Relaxed point defects in HfW7 (Im-3m)

Each is one defect in a periodic cell, named by the atoms that it adds and removes. Nearby atoms may have rearranged, and its site needn't be the most stable one. Unless it was free, the lattice is the bulk crystal's, which may come from another functional.

Cu in place of one Hf atom (CuHf7W56), relaxed in r2SCAN:
64
Lattice="6.3912 6.3912 -6.3912 6.3912 6.3912 6.3912 6.3912 -6.3912 6.3912" pbc="T T T"
W 4.828 4.826 -4.823
Hf 3.2 3.198 -3.194
W 6.395 3.206 -3.202
W 6.395 6.393 -3.226
W 1.571 1.569 -1.566
W 4.788 1.6 -1.596
W 8.002 1.6 -1.596
W 4.797 4.796 -1.606
W 7.993 4.796 -1.606
W 7.993 7.991 -1.605
Cu 0.004 0.002 0.001
W 3.168 0.002 0.001
Hf 6.395 0.002 0.001
W 9.623 0.002 0.001
W 3.191 3.19 0.001
W 6.395 3.198 0.001
W 9.599 3.19 0.001
Hf 6.395 6.393 0.001
W 9.591 6.393 0.001
W 9.599 9.597 0.001
W 1.571 -1.565 1.568
W 4.788 -1.596 1.599
W 8.002 -1.596 1.599
W 1.571 1.569 1.568
W 4.788 1.6 1.599
W 8.002 1.6 1.599
W 11.219 1.569 1.568
W 4.797 4.796 1.608
W 7.993 4.796 1.608
W 11.188 4.786 1.599
W 7.993 7.991 1.608
W 11.188 8 1.599
Hf 3.2 -3.193 3.197
W 6.395 -3.202 3.205
W 3.191 0.002 3.189
W 6.395 0.002 3.197
W 9.599 0.002 3.189
Hf 3.2 3.198 3.197
W 6.395 3.206 3.205
Hf 9.591 3.198 3.197
W 12.786 3.19 3.189
W 6.395 6.393 3.229
W 9.583 6.393 3.205
W 12.786 6.393 3.197
W 4.828 -4.822 4.826
W 4.797 -1.605 4.795
W 7.993 -1.605 4.795
W 4.797 1.609 4.795
W 7.993 1.609 4.795
W 11.188 1.6 4.786
W 4.828 4.826 4.825
W 7.962 4.826 4.826
W 11.179 4.796 4.795
W 14.393 4.796 4.795
W 6.395 -3.225 6.393
Hf 6.395 0.002 6.393
W 9.591 0.002 6.393
W 6.395 3.23 6.393
W 9.583 3.206 6.393
W 12.786 3.198 6.393
W 7.993 -1.605 7.99
W 7.993 1.609 7.99
W 11.188 1.6 8
W 9.599 0.002 9.596

Cu in place of one W atom (CuHf8W55), relaxed in r2SCAN:
64
Lattice="6.3912 6.3912 -6.3912 6.3912 6.3912 6.3912 6.3912 -6.3912 6.3912" pbc="T T T"
W 4.806 4.805 -4.794
Hf 3.199 3.197 -3.193
W 6.396 3.197 -3.193
W 6.398 6.396 -3.188
W 1.608 1.606 -1.578
W 4.794 1.6 -1.594
W 7.995 1.598 -1.596
W 4.797 4.796 -1.597
W 7.993 4.799 -1.599
W 7.987 7.985 -1.615
Hf 0.025 0.023 0.022
W 3.206 0.004 0.004
Hf 6.395 0.003 0.002
W 9.598 0.002 0.001
W 3.197 3.195 -0.004
W 6.396 3.197 0
W 9.59 3.199 0.003
Hf 6.396 6.394 0.001
W 9.59 6.392 0.002
W 9.591 9.589 -0.006
W 1.608 -1.577 1.605
W 4.794 -1.593 1.599
W 7.995 -1.596 1.597
Cu 1.602 1.6 1.598
W 4.779 1.594 1.593
W 7.993 1.6 1.599
W 11.207 1.606 1.605
W 4.788 4.786 1.6
W 7.99 4.795 1.602
W 11.191 4.793 1.599
W 7.993 7.991 1.599
W 11.189 7.994 1.597
Hf 3.199 -3.192 3.196
W 6.396 -3.192 3.196
W 3.197 -0.004 3.194
W 6.396 0.001 3.196
W 9.59 0.003 3.198
Hf 3.179 3.178 3.177
W 6.388 3.198 3.197
Hf 9.592 3.197 3.196
W 12.78 3.195 3.194
W 6.395 6.393 3.204
W 9.592 6.394 3.196
W 12.785 6.394 3.196
W 4.806 -4.793 4.804
W 4.797 -1.596 4.795
W 7.993 -1.598 4.798
W 4.788 1.601 4.786
W 7.99 1.603 4.795
W 11.191 1.6 4.792
W 4.798 4.796 4.795
W 7.991 4.805 4.804
W 11.189 4.795 4.795
W 14.386 4.786 4.786
W 6.397 -3.187 6.395
Hf 6.396 0.001 6.393
W 9.59 0.003 6.391
W 6.395 3.205 6.392
W 9.592 3.197 6.394
W 12.785 3.197 6.393
W 7.987 -1.614 7.985
W 7.993 1.6 7.99
W 11.188 1.597 7.993
W 9.591 -0.005 9.588
